Relaxed surfaces of YMgAl (P-62m)

Miller indices refer to the conventional cell with roughly a = 7.4 Å, c = 4.5 Å. A slab's termination, or an adsorbate's site, needn't be the most stable one. Unless it was free, the lattice is the bulk crystal's, which may come from another functional.

A (11-21) slab (9 Al, 9 Mg and 9 Y atoms), relaxed in RPBE with the first 14 atoms held:
27
Lattice="8.7398 0 0 -0.7581 8.7068 0 0 0 22.571" pbc="T T F"
Mg 1.263 1.378 6.415
Al 3.107 3.389 6.539
Mg 5.826 4.029 7.107
Mg 3.509 6.154 7.107
Y 6.944 7.575 7.087
Y 4.49 0.884 7.753
Al 7.524 1.834 7.808
Y 0.491 4.55 7.753
Al 1.175 7.655 7.808
Mg 3.605 3.932 9.289
Al 5.574 6.08 9.337
Y 1.369 1.493 9.728
Mg 6.771 0.156 10.084
Mg -0.432 6.759 10.084
Y 6.949 3.461 10.518
Y 2.846 7.223 10.518
Al 4.359 1.6 10.812
Al 1.216 4.481 10.812
Al 0.049 0.054 12.232
Mg 6.067 6.618 12.371
Y 3.809 4.155 12.588
Mg 2.728 0.745 13.075
Mg 0.506 2.783 13.075
Y 6.062 1.125 13.321
Y 0.595 6.136 13.321
Al 6.828 4.143 13.561
Al 3.536 7.161 13.561

A (11-21) slab (9 Al, 9 Mg and 9 Y atoms), relaxed in RPBE with the first 15 atoms held:
27
Lattice="8.7398 0 0 -0.7581 8.7068 0 0 0 22.571" pbc="T T F"
Al 6.81 4.136 6.472
Al 3.53 7.143 6.472
Y 6.052 1.11 6.748
Y 0.581 6.125 6.748
Mg 2.724 0.742 7.001
Mg 0.502 2.778 7.001
Y 3.798 4.143 7.479
Mg 6.057 6.607 7.697
Al 0.044 0.048 7.836
Al 4.37 1.589 9.289
Al 1.204 4.491 9.289
Y 6.943 3.451 9.485
Y 2.836 7.216 9.485
Mg 6.771 0.156 9.987
Mg -0.432 6.759 9.987
Y 1.371 1.495 10.318
Al 5.536 6.039 10.696
Mg 3.576 3.901 10.805
Y 4.478 0.878 12.321
Al 7.517 1.823 12.26
Y 0.486 4.538 12.321
Al 1.164 7.647 12.26
Mg 5.818 4.021 12.959
Mg 3.501 6.145 12.959
Y 6.922 7.551 12.959
Mg 1.252 1.366 13.647
Al 3.1 3.382 13.564

A (11-21) slab with H added as an adsorbate (9 Al, 1 H, 9 Mg and 9 Y atoms), relaxed in RPBE with the first 15 atoms held:
28
Lattice="8.7398 0 0 -0.7581 8.7068 0 0 0 22.571" pbc="T T F"
Al 6.81 4.136 6.472
Al 3.53 7.143 6.472
Y 6.052 1.11 6.748
Y 0.581 6.125 6.748
Mg 2.724 0.742 7.001
Mg 0.502 2.778 7.001
Y 3.798 4.143 7.479
Mg 6.057 6.607 7.697
Al 0.044 0.048 7.836
Al 4.37 1.589 9.289
Al 1.204 4.491 9.289
Y 6.943 3.451 9.485
Y 2.836 7.216 9.485
Mg 6.771 0.156 9.987
Mg -0.432 6.759 9.987
Y 1.382 1.497 10.307
Al 5.517 6.054 10.663
Mg 3.582 3.903 10.801
Al 7.526 1.782 12.248
Al 1.18 7.675 12.22
Y 4.504 0.88 12.33
Y 0.423 4.564 12.388
Mg 5.892 4.054 12.948
Mg 3.48 6.154 12.906
Y 6.968 7.438 12.973
Mg 1.262 1.368 13.647
Al 3.121 3.405 13.57
H 7.387 5.305 13.62

A (11-21) slab with H added as an adsorbate (9 Al, 1 H, 9 Mg and 9 Y atoms), relaxed in RPBE with the first 14 atoms held:
28
Lattice="8.7398 0 0 -0.7581 8.7068 0 0 0 22.571" pbc="T T F"
Mg 1.263 1.378 6.415
Al 3.107 3.389 6.539
Mg 5.826 4.029 7.107
Mg 3.509 6.154 7.107
Y 6.944 7.575 7.087
Y 4.49 0.884 7.753
Al 7.524 1.834 7.808
Y 0.491 4.55 7.753
Al 1.175 7.655 7.808
Mg 3.605 3.932 9.289
Al 5.574 6.08 9.337
Y 1.369 1.493 9.728
Mg 6.771 0.156 10.084
Mg -0.432 6.759 10.084
Y 6.913 3.46 10.508
Y 2.848 7.229 10.547
Al 4.359 1.585 10.738
Al 1.209 4.465 10.822
Al 0.018 0.052 12.245
Mg 6.023 6.617 12.359
Y 3.793 4.033 12.665
Mg 0.414 2.764 13.021
Mg 2.736 0.735 13.054
Y 5.934 1.169 13.334
Y 0.559 6.13 13.317
Al 6.816 4.177 13.537
Al 3.511 7.08 13.57
H 3.991 2.147 13.906

A (11-21) slab with H added as an adsorbate (9 Al, 1 H, 9 Mg and 9 Y atoms), relaxed in RPBE with the first 14 atoms held:
28
Lattice="8.7398 0 0 -0.7581 8.7068 0 0 0 22.571" pbc="T T F"
Mg 1.263 1.378 6.415
Al 3.107 3.389 6.539
Mg 5.826 4.029 7.107
Mg 3.509 6.154 7.107
Y 6.944 7.575 7.087
Y 4.49 0.884 7.753
Al 7.524 1.834 7.808
Y 0.491 4.55 7.753
Al 1.175 7.655 7.808
Mg 3.605 3.932 9.289
Al 5.574 6.08 9.337
Y 1.369 1.493 9.728
Mg 6.771 0.156 10.084
Mg -0.432 6.759 10.084
Y 6.958 3.457 10.475
Y 2.857 7.223 10.514
Al 4.366 1.612 10.805
Al 1.21 4.473 10.828
Al 0.035 0.051 12.225
Mg 6.053 6.625 12.371
Y 3.849 4.125 12.643
Mg 2.725 0.732 13.059
Mg 0.489 2.76 13.069
Y 6.03 1.18 13.334
Y 0.614 6.149 13.313
Al 6.837 4.134 13.511
Al 3.547 7.164 13.567
H 5.4 3.226 14.2

A (11-21) slab with H added as an adsorbate (9 Al, 1 H, 9 Mg and 9 Y atoms), relaxed in RPBE with the first 15 atoms held:
28
Lattice="8.7398 0 0 -0.7581 8.7068 0 0 0 22.571" pbc="T T F"
Al 6.81 4.136 6.472
Al 3.53 7.143 6.472
Y 6.052 1.11 6.748
Y 0.581 6.125 6.748
Mg 2.724 0.742 7.001
Mg 0.502 2.778 7.001
Y 3.798 4.143 7.479
Mg 6.057 6.607 7.697
Al 0.044 0.048 7.836
Al 4.37 1.589 9.289
Al 1.204 4.491 9.289
Y 6.943 3.451 9.485
Y 2.836 7.216 9.485
Mg 6.771 0.156 9.987
Mg -0.432 6.759 9.987
Y 1.36 1.484 10.327
Al 5.506 6.007 10.53
Mg 3.564 3.888 10.796
Y 4.424 0.895 12.304
Al 7.488 1.785 12.29
Y 0.508 4.485 12.304
Al 1.129 7.614 12.29
Mg 5.785 4.039 12.938
Mg 3.522 6.113 12.938
Y 6.824 7.444 12.909
Al 3.05 3.327 13.536
Mg 1.199 1.308 13.662
H 5.439 5.933 13.823

A (20-21) slab with Mg7Y4 beyond the crystal's formula (11 Al, 18 Mg and 15 Y atoms), relaxed in r2SCAN:
44
Lattice="7.3611 0 0 3.6805 11.1126 0 0 0 26.6135" pbc="T T F"
Mg 7.278 10.533 7.327
Mg 4.042 7.337 7.575
Y 5.234 2.248 7.897
Mg 2.774 4.701 8.022
Mg 10.176 10.125 7.972
Y 7.945 7.273 8.234
Al 7.349 4.316 8.532
Y 1.565 1.679 8.578
Mg 5.471 9.26 9.365
Al 3.645 3.099 10.283
Y 5.23 5.853 10.286
Al 7.324 0.011 10.613
Mg 2.8 8.333 10.554
Y 4.204 0.03 10.724
Mg 6.468 2.782 10.771
Y 8.897 5.295 11.121
Al 7.373 8.04 11.124
Mg 1.743 1.86 12.012
Al 3.659 6.825 12.858
Y 5.223 9.555 12.892
Mg 6.436 0.973 13.253
Y 4.193 3.728 13.307
Al 7.318 3.728 13.307
Mg 6.436 6.483 13.361
Y 8.904 9.013 13.721
Al 3.659 0.631 13.756
Mg 9.104 5.596 14.601
Y 1.536 2.16 15.493
Al 3.693 10.529 15.49
Mg 6.468 4.674 15.843
Y 4.204 7.426 15.889
Al 7.324 7.444 16
Mg 6.481 10.235 16.06
Y 5.23 1.602 16.327
Al 3.645 4.356 16.33
Mg 9.151 9.309 17.249
Y 8.926 5.776 18.036
Al 7.349 3.139 18.081
Y 0.584 0.182 18.38
Mg 2.774 2.755 18.591
Mg 6.495 8.443 18.642
Y 5.234 5.208 18.717
Mg 4.042 0.119 19.039
Mg 3.597 8.035 19.286

A (20-21) slab with Mg11Y6 beyond the crystal's formula (9 Al, 20 Mg and 15 Y atoms), relaxed in r2SCAN:
44
Lattice="7.3611 0 0 3.6805 11.1126 0 0 0 26.6135" pbc="T T F"
Mg 7.1 10.408 7.181
Mg 4.358 7.326 7.534
Y 5.089 1.933 7.891
Mg 10.213 10.049 7.931
Mg 2.893 4.727 7.992
Mg 7.15 4.402 8.113
Y 8.065 7.447 8.257
Y 1.555 1.646 8.54
Mg 5.486 9.293 9.427
Al 3.656 3.093 10.26
Y 5.223 5.885 10.349
Al 7.3 0.024 10.586
Mg 2.828 8.348 10.599
Mg 6.461 2.785 10.707
Y 7.879 11.111 10.747
Y 8.896 5.294 11.11
Al 7.387 8.025 11.154
Mg 1.727 1.87 11.994
Al 3.643 6.816 12.875
Y 5.205 9.56 12.868
Mg 6.428 0.975 13.228
Y 4.177 3.728 13.307
Al 7.298 3.728 13.307
Mg 6.428 6.48 13.386
Al 3.643 0.64 13.738
Y 8.886 9.008 13.746
Mg 9.088 5.586 14.62
Y 1.534 2.162 15.503
Al 3.706 10.543 15.459
Mg 6.461 4.671 15.906
Y 4.199 7.457 15.867
Al 7.3 7.432 16.027
Mg 6.509 10.22 16.015
Y 5.223 1.571 16.264
Al 3.656 4.363 16.354
Mg 9.166 9.275 17.186
Y 8.916 5.81 18.074
Y 0.704 0.008 18.356
Mg 7.15 3.054 18.501
Mg 2.893 2.729 18.622
Y 5.089 5.523 18.722
Mg 6.532 8.519 18.682
Mg 4.358 0.129 19.079
Mg 3.419 8.16 19.433

A (20-21) slab with Mg5Y4 beyond the crystal's formula (11 Al, 16 Mg and 15 Y atoms), relaxed in r2SCAN:
42
Lattice="7.3611 0 0 3.6805 11.1126 0 0 0 26.4405" pbc="T T F"
Mg 3.928 7.378 7.556
Y 5.275 2.21 7.825
Mg 2.786 4.645 7.889
Mg 9.996 10.118 7.96
Y 7.913 7.286 8.148
Al 7.363 4.286 8.446
Y 1.542 1.637 8.477
Mg 5.498 9.306 9.207
Al 3.64 3.081 10.17
Y 5.248 5.861 10.188
Al 7.339 0.015 10.535
Mg 2.805 8.349 10.482
Y 4.214 0.02 10.666
Mg 6.472 2.774 10.692
Y 8.914 5.295 11.013
Al 7.386 8.046 11.031
Mg 1.754 1.855 11.927
Al 3.669 6.82 12.757
Y 5.238 9.554 12.797
Mg 6.459 0.97 13.182
Y 4.199 3.728 13.22
Al 7.341 3.728 13.22
Mg 6.459 6.486 13.259
Y 8.918 9.015 13.644
Al 3.669 0.636 13.683
Mg 9.115 5.6 14.513
Y 1.553 2.16 15.428
Al 3.706 10.522 15.41
Mg 6.472 4.682 15.749
Y 4.214 7.435 15.775
Al 7.339 7.44 15.906
Mg 6.485 10.22 15.958
Y 5.248 1.594 16.253
Al 3.64 4.375 16.27
Mg 9.178 9.262 17.234
Al 7.363 3.17 17.994
Y 8.903 5.819 17.964
Y 0.551 0.17 18.292
Mg 6.315 8.45 18.48
Mg 2.786 2.811 18.552
Y 5.275 5.245 18.616
Mg 3.928 0.077 18.885

A (20-21) slab with Mg14Y10 beyond the crystal's formula (20 Al, 34 Mg and 30 Y atoms), relaxed in r2SCAN:
84
Lattice="7.3611 0 0 0 22.2253 0 0 0 26.4405" pbc="T T F"
Mg 3.978 7.319 7.527
Mg 0.385 18.487 7.603
Y 5.293 2.182 7.823
Y 1.352 13.047 7.765
Mg 6.517 15.749 7.85
Mg 2.796 4.617 7.876
Mg 2.679 10.029 7.959
Mg 3.436 15.511 8.022
Mg 6.466 21.273 7.963
Y 0.559 7.257 8.121
Y 4.293 18.647 8.186
Al 0.012 4.272 8.436
Y 1.551 1.621 8.49
Y 5.133 12.712 8.456
Mg 5.513 9.305 9.17
Mg 1.832 20.46 9.295
Al 7.295 14.187 10.148
Al 3.66 3.069 10.164
Y 5.263 5.848 10.176
Y 1.545 17.004 10.262
Mg 2.823 8.308 10.47
Al 3.633 11.094 10.543
Mg 6.511 19.484 10.521
Al 0.003 0.024 10.587
Mg 2.753 13.874 10.607
Y 4.246 0.011 10.677
Mg 6.489 2.767 10.694
Y 0.506 11.108 10.655
Y 1.567 5.284 11
Al 0.032 8.03 10.999
Y 5.219 16.42 10.994
Al 3.714 19.163 11.081
Mg 1.779 1.858 11.939
Mg 5.398 12.974 11.912
Al 3.688 6.801 12.745
Y 5.245 9.534 12.761
Al 7.326 17.936 12.786
Y 1.573 20.669 12.851
Mg 6.477 0.98 13.203
Y 4.22 3.728 13.22
Al 7.36 3.728 13.22
Mg 6.477 6.476 13.237
Mg 2.76 12.089 13.152
Y 0.48 14.84 13.22
Al 3.623 14.84 13.22
Mg 2.76 17.592 13.289
Y 1.573 9.012 13.59
Al 3.688 0.655 13.696
Al 7.326 11.745 13.654
Y 5.245 20.147 13.679
Mg 1.779 5.598 14.502
Mg 5.398 16.707 14.528
Y 1.567 2.172 15.441
Al 3.714 10.518 15.359
Y 5.219 13.261 15.446
Al 0.032 21.651 15.441
Mg 6.489 4.688 15.746
Y 4.246 7.444 15.764
Mg 2.753 15.807 15.833
Y 0.506 18.573 15.785
Al 0.003 7.431 15.854
Mg 6.511 10.197 15.919
Al 3.633 18.586 15.898
Mg 2.823 21.373 15.971
Y 1.545 12.677 16.178
Y 5.263 1.607 16.264
Al 3.66 4.386 16.276
Al 7.295 15.494 16.293
Mg 1.832 9.221 17.146
Mg 5.513 20.376 17.27
Al 0.012 3.184 18.005
Y 1.551 5.834 17.95
Y 5.133 16.969 17.984
Y 0.559 0.198 18.319
Y 4.293 11.034 18.255
Mg 3.436 14.17 18.418
Mg 6.466 8.408 18.477
Mg 2.679 19.652 18.481
Mg 2.796 2.838 18.564
Y 5.293 5.274 18.618
Mg 6.517 13.932 18.591
Y 1.352 16.634 18.676
Mg 0.385 11.194 18.837
Mg 3.978 0.136 18.913

A (20-21) slab with Mg5Y2 beyond the crystal's formula (10 Al, 15 Mg and 12 Y atoms), relaxed in r2SCAN:
37
Lattice="7.3611 0 0 3.6805 11.1126 0 0 0 25.7433" pbc="T T F"
Mg 5.35 9.049 7.87
Mg 3.589 3.08 8.193
Mg 6.555 2.629 8.749
Y 5.295 5.809 8.787
Mg 2.761 8.303 8.818
Al 3.647 11.005 8.963
Y 7.949 10.999 9.118
Al 7.41 7.964 9.368
Y 8.95 5.325 9.46
Mg 1.75 1.778 10.235
Al 3.693 6.783 11.166
Y 5.264 9.553 11.211
Mg 6.481 0.969 11.474
Y 4.203 3.694 11.548
Al 7.333 3.717 11.489
Mg 6.498 6.495 11.654
Al 3.699 0.631 12.005
Y 8.956 9.007 11.955
Mg 9.122 5.592 12.872
Al 3.699 10.552 13.739
Y 1.595 2.177 13.789
Mg 6.498 4.689 14.089
Y 4.203 7.489 14.195
Al 7.333 7.467 14.255
Mg 6.481 10.214 14.269
Y 5.264 1.63 14.532
Al 3.693 4.4 14.577
Mg 9.111 9.405 15.508
Y 8.95 5.859 16.283
Al 7.41 3.219 16.375
Y 0.588 0.185 16.626
Al 3.647 0.179 16.78
Mg 2.761 2.88 16.925
Y 5.295 5.374 16.956
Mg 6.555 8.554 16.994
Mg 3.589 8.103 17.55
Mg 5.35 2.135 17.873

A (20-21) slab with Mg3 beyond the crystal's formula (13 Al, 16 Mg and 13 Y atoms), relaxed in r2SCAN:
42
Lattice="7.3611 0 0 3.6805 11.1126 0 0 0 26.4405" pbc="T T F"
Mg 2.835 4.738 7.916
Al 3.618 7.425 7.938
Mg 9.97 10.129 8.033
Mg 5.402 2.101 8.054
Y 7.899 7.29 8.116
Al 7.38 4.244 8.392
Y 1.5 1.602 8.531
Mg 5.43 9.261 9.211
Al 3.679 3.082 10.138
Y 5.239 5.881 10.154
Mg 2.795 8.345 10.534
Y 4.204 0.027 10.628
Al 3.687 11.088 10.647
Mg 6.509 2.778 10.706
Y 8.933 5.295 10.967
Al 7.374 8.056 11.003
Mg 1.786 1.851 11.921
Al 3.692 6.81 12.772
Y 5.291 9.519 12.865
Mg 6.479 0.995 13.21
Y 4.234 3.728 13.22
Al 7.408 3.728 13.22
Mg 6.479 6.46 13.23
Y 8.972 9.049 13.575
Al 3.692 0.645 13.669
Mg 9.148 5.605 14.52
Al 3.693 10.512 15.438
Y 1.572 2.16 15.474
Mg 6.509 4.678 15.735
Y 4.204 7.429 15.813
Al 7.368 7.48 15.793
Mg 6.475 10.223 15.907
Y 5.239 1.575 16.287
Al 3.679 4.373 16.303
Mg 9.111 9.307 17.229
Y 8.861 5.853 17.909
Al 7.38 3.212 18.049
Y 0.538 0.166 18.324
Mg 5.402 5.355 18.386
Mg 6.289 8.439 18.407
Al 3.618 0.031 18.503
Mg 2.835 2.718 18.525

A (20-21) slab with Mg beyond the crystal's formula (12 Al, 13 Mg and 12 Y atoms), relaxed in r2SCAN:
37
Lattice="7.3611 0 0 3.6805 11.1126 0 0 0 25.7433" pbc="T T F"
Mg 5.336 9.034 7.892
Al 3.695 3.138 8.542
Y 5.225 5.739 8.779
Mg 10.092 8.329 8.809
Mg 6.411 2.574 8.859
Al 10.989 10.993 9.005
Y 7.912 11.105 9.053
Al 7.411 7.949 9.337
Y 9.042 5.276 9.401
Mg 1.766 1.812 10.19
Al 3.693 6.811 11.157
Y 5.292 9.572 11.215
Mg 6.502 0.975 11.507
Al 7.364 3.726 11.483
Y 4.197 3.708 11.582
Mg 6.515 6.494 11.63
Y 8.959 9.043 11.929
Al 3.699 0.642 12.006
Mg 9.133 5.592 12.872
Al 3.699 10.541 13.737
Y 1.598 2.141 13.814
Mg 6.515 4.69 14.113
Y 4.197 7.476 14.161
Mg 6.502 10.208 14.236
Al 7.364 7.457 14.261
Y 5.292 1.612 14.528
Al 3.693 4.372 14.586
Mg 9.127 9.372 15.553
Y 9.042 5.907 16.342
Al 7.411 3.234 16.406
Y 0.551 0.078 16.69
Al 3.628 0.191 16.739
Mg 2.731 2.854 16.934
Mg 6.411 8.609 16.884
Y 5.225 5.444 16.964
Al 3.695 8.046 17.201
Mg 5.336 2.149 17.851

A (20-21) slab with Al2Mg10 beyond the crystal's formula (26 Al, 34 Mg and 24 Y atoms), relaxed in r2SCAN:
84
Lattice="7.3611 0 0 0 22.2253 0 0 0 26.4405" pbc="T T F"
Mg 2.846 4.714 7.906
Al 3.607 7.408 7.942
Al 7.315 18.555 7.919
Mg 6.494 15.873 7.952
Mg 6.311 21.258 8.028
Mg 5.411 2.091 8.061
Y 0.516 7.237 8.088
Mg 2.436 10.037 8.078
Y 4.239 18.404 8.126
Mg 1.823 13.116 8.158
Al 0.03 4.221 8.385
Al 3.661 15.37 8.378
Y 1.525 1.59 8.54
Mg 5.178 12.947 8.81
Mg 5.409 9.263 9.212
Mg 1.763 20.373 9.215
Al 3.691 3.08 10.143
Y 5.253 5.87 10.137
Y 1.554 16.991 10.144
Al 0.027 14.215 10.151
Mg 2.805 8.365 10.548
Mg 6.48 19.464 10.533
Y 4.22 0.027 10.641
Al 3.671 11.124 10.559
Y 0.482 11.159 10.63
Mg 6.522 2.776 10.711
Mg 2.81 13.926 10.745
Al 0.016 22.204 10.653
Y 1.586 5.306 10.952
Al 0.023 8.077 10.97
Y 5.256 16.409 10.957
Al 3.698 19.158 11.023
Mg 1.798 1.852 11.929
Mg 5.461 12.964 11.949
Al 3.699 6.812 12.762
Y 5.278 9.528 12.843
Al 0.016 17.935 12.773
Y 1.597 20.65 12.86
Mg 6.489 0.989 13.224
Al 0.062 3.728 13.22
Y 4.247 3.728 13.22
Mg 6.489 6.467 13.216
Mg 2.796 12.1 13.178
Y 0.517 14.84 13.22
Al 3.732 14.84 13.22
Mg 2.796 17.581 13.262
Y 1.597 9.031 13.58
Y 5.278 20.153 13.597
Al 3.699 0.643 13.678
Al 0.016 11.746 13.667
Mg 1.798 5.603 14.512
Mg 5.461 16.716 14.492
Al 3.698 10.523 15.417
Y 1.586 2.15 15.488
Y 5.256 13.272 15.484
Al 0.023 21.604 15.471
Mg 6.522 4.68 15.729
Mg 2.81 15.755 15.696
Y 4.22 7.428 15.8
Al 0.016 7.477 15.787
Y 0.482 18.521 15.81
Mg 6.48 10.217 15.908
Al 3.671 18.557 15.881
Mg 2.805 21.316 15.892
Y 5.253 1.586 16.304
Al 3.691 4.375 16.298
Y 1.554 12.69 16.296
Al 0.027 15.466 16.29
Mg 1.763 9.308 17.226
Mg 5.409 20.418 17.229
Mg 5.178 16.733 17.631
Y 1.525 5.865 17.901
Al 0.03 3.234 18.055
Al 3.661 14.311 18.063
Y 4.239 11.277 18.315
Mg 1.823 16.565 18.282
Y 0.516 0.218 18.352
Mg 5.411 5.365 18.379
Mg 6.311 8.422 18.413
Mg 2.436 19.644 18.363
Al 3.607 0.047 18.498
Mg 2.846 2.742 18.535
Al 7.315 11.126 18.521
Mg 6.494 13.808 18.489

A (20-21) slab with Al2Mg10 beyond the crystal's formula (26 Al, 34 Mg and 24 Y atoms), relaxed in r2SCAN:
84
Lattice="7.3611 0 0 0 22.2253 0 0 0 26.4405" pbc="T T F"
Mg 2.81 4.756 7.922
Al 3.605 7.439 7.933
Mg 6.546 15.831 7.903
Mg 2.603 10.145 8.032
Al 7.258 18.503 7.991
Mg 6.243 21.185 8.018
Mg 5.382 2.069 8.062
Y 0.524 7.301 8.119
Mg 1.729 13.24 8.05
Al 7.353 4.247 8.392
Al 3.753 15.343 8.385
Mg 4.413 18.318 8.388
Y 1.483 1.617 8.524
Y 5.204 12.721 8.531
Mg 1.768 20.328 9.146
Mg 5.421 9.272 9.213
Al 3.661 3.094 10.137
Y 1.572 16.988 10.125
Y 5.222 5.89 10.151
Al 0.002 14.205 10.155
Mg 2.783 8.356 10.534
Y 4.185 0.042 10.641
Y 0.522 11.148 10.628
Mg 6.513 19.458 10.574
Al 0.002 22.193 10.624
Mg 6.491 2.783 10.705
Al 3.682 11.105 10.656
Mg 2.831 13.913 10.716
Y 1.554 5.3 10.967
Al 0.001 8.065 11.01
Y 5.269 16.406 10.974
Al 3.68 19.184 11.018
Mg 1.771 1.86 11.921
Mg 5.467 12.97 11.923
Al 3.68 6.814 12.773
Al 0.013 17.909 12.776
Y 5.287 9.528 12.88
Y 1.606 20.632 12.857
Mg 6.469 0.989 13.205
Al 0.032 3.728 13.22
Y 4.22 3.728 13.22
Mg 6.469 6.467 13.235
Mg 2.795 12.125 13.229
Y 0.553 14.84 13.22
Al 3.739 14.84 13.22
Mg 2.795 17.556 13.211
Y 1.606 9.049 13.583
Y 5.287 20.153 13.561
Al 3.68 0.642 13.667
Al 0.013 11.772 13.665
Mg 1.771 5.596 14.52
Mg 5.467 16.71 14.517
Al 3.68 10.497 15.423
Al 0.001 21.616 15.431
Y 1.554 2.155 15.474
Y 5.269 13.275 15.466
Mg 6.491 4.673 15.735
Mg 2.831 15.768 15.725
Y 4.185 7.414 15.799
Al 0.002 7.488 15.816
Y 0.522 18.533 15.812
Al 3.682 18.575 15.784
Mg 6.513 10.223 15.866
Mg 2.783 21.325 15.906
Y 5.222 1.565 16.29
Al 3.661 4.362 16.304
Y 1.572 12.693 16.315
Al 0.002 15.476 16.286
Mg 5.421 20.409 17.228
Mg 1.768 9.353 17.294
Y 1.483 5.839 17.916
Y 5.204 16.96 17.909
Al 7.353 3.208 18.049
Mg 4.413 11.363 18.052
Al 3.753 14.338 18.056
Y 0.524 0.155 18.321
Mg 5.382 5.387 18.379
Mg 6.243 8.496 18.423
Al 7.258 11.178 18.45
Mg 1.729 16.441 18.39
Mg 2.603 19.536 18.409
Al 3.605 0.016 18.508
Mg 2.81 2.699 18.518
Mg 6.546 13.849 18.538

A (20-21) slab with AlY5 beyond the crystal's formula (13 Al, 12 Mg and 17 Y atoms), relaxed in r2SCAN:
42
Lattice="7.3611 0 0 3.6805 11.1126 0 0 0 26.4405" pbc="T T F"
Y 2.967 4.604 7.485
Y 5.363 1.996 7.858
Al 3.613 7.403 8.006
Mg 10.059 10.046 8.003
Y 7.878 7.323 8.128
Al 7.375 4.259 8.35
Y 1.613 1.585 8.441
Mg 5.423 9.285 9.248
Al 3.665 3.083 10.122
Y 5.227 5.862 10.179
Al 7.321 0.066 10.542
Mg 10.132 8.399 10.56
Y 4.196 0.009 10.687
Mg 6.487 2.798 10.699
Y 8.967 5.297 10.879
Al 7.35 8.035 11.023
Mg 1.775 1.86 11.934
Al 3.668 6.815 12.75
Y 5.217 9.562 12.808
Mg 6.467 0.991 13.201
Y 4.195 3.728 13.22
Al 7.402 3.728 13.22
Mg 6.467 6.464 13.239
Y 8.898 9.006 13.632
Al 3.668 0.641 13.69
Mg 9.136 5.596 14.507
Al 3.669 10.533 15.418
Y 1.606 2.158 15.562
Mg 6.487 4.658 15.742
Y 4.196 7.447 15.754
Al 7.321 7.39 15.898
Mg 6.452 10.17 15.881
Y 5.227 1.594 16.262
Al 3.665 4.373 16.318
Mg 9.104 9.283 17.193
Y 8.974 5.871 18
Al 7.375 3.196 18.091
Y 0.517 0.132 18.313
Al 3.613 0.053 18.434
Mg 6.378 8.522 18.437
Y 5.363 5.459 18.583
Y 2.967 2.852 18.955

A (20-21) slab with Al2Mg7 beyond the crystal's formula (13 Al, 18 Mg and 11 Y atoms), relaxed in r2SCAN:
42
Lattice="7.3611 0 0 3.6805 11.1126 0 0 0 26.4405" pbc="T T F"
Mg 2.843 4.73 7.905
Al 3.563 7.398 7.993
Mg 9.898 10.076 8.022
Mg 5.388 2.092 8.062
Al 7.407 4.226 8.386
Mg 8.08 7.211 8.391
Y 1.511 1.618 8.521
Mg 5.442 9.221 9.149
Y 5.239 5.882 10.125
Al 3.666 3.103 10.156
Y 4.181 0.05 10.644
Mg 2.822 8.356 10.578
Al 3.675 11.098 10.624
Mg 6.496 2.803 10.715
Y 8.934 5.298 10.971
Al 7.35 8.078 11.026
Mg 1.772 1.867 11.923
Al 3.682 6.8 12.777
Y 5.281 9.53 12.867
Mg 6.467 1.006 13.221
Y 4.222 3.728 13.22
Al 7.405 3.728 13.22
Mg 6.467 6.45 13.22
Y 8.961 9.038 13.574
Al 3.682 0.656 13.663
Mg 9.133 5.589 14.517
Al 3.67 10.49 15.415
Y 1.573 2.158 15.47
Mg 6.496 4.652 15.725
Y 4.181 7.406 15.796
Al 7.356 7.47 15.816
Mg 6.502 10.212 15.863
Y 5.239 1.574 16.315
Al 3.666 4.353 16.285
Mg 9.122 9.347 17.291
Y 8.872 5.837 17.92
Mg 0.719 0.244 18.049
Al 7.407 3.229 18.055
Al 3.563 0.057 18.448
Mg 5.388 5.364 18.379
Mg 6.217 8.492 18.419
Mg 2.843 2.726 18.535

A (20-21) slab with Al2Mg7 beyond the crystal's formula (13 Al, 18 Mg and 11 Y atoms), relaxed in r2SCAN:
42
Lattice="7.3611 0 0 3.6805 11.1126 0 0 0 26.4405" pbc="T T F"
Mg 2.829 4.724 7.945
Al 3.621 7.417 7.936
Y 7.897 7.235 8.096
Mg 9.809 10.047 8.075
Mg 5.506 1.997 8.161
Al 7.362 4.226 8.375
Mg 1.516 1.805 8.802
Mg 5.424 9.258 9.209
Y 5.253 5.859 10.131
Al 3.716 3.093 10.157
Al 0.004 0.007 10.564
Y 4.178 0.04 10.638
Mg 2.812 8.368 10.551
Mg 6.504 2.804 10.748
Y 8.955 5.308 10.946
Al 7.39 8.063 10.989
Mg 1.793 1.851 11.953
Al 3.705 6.824 12.768
Y 5.266 9.544 12.838
Mg 6.488 0.979 13.19
Y 4.212 3.728 13.22
Al 7.425 3.728 13.22
Mg 6.488 6.476 13.251
Y 8.947 9.024 13.603
Al 3.705 0.631 13.673
Mg 9.154 5.605 14.487
Y 1.594 2.148 15.495
Al 3.709 10.505 15.452
Mg 6.504 4.652 15.692
Y 4.178 7.415 15.802
Al 7.365 7.448 15.876
Mg 6.492 10.2 15.889
Y 5.253 1.596 16.309
Al 3.716 4.363 16.284
Mg 9.105 9.31 17.231
Mg 8.878 5.65 17.638
Al 7.362 3.229 18.065
Y 0.536 0.221 18.345
Mg 5.506 5.459 18.28
Mg 6.129 8.521 18.366
Al 3.621 0.039 18.505
Mg 2.829 2.732 18.495
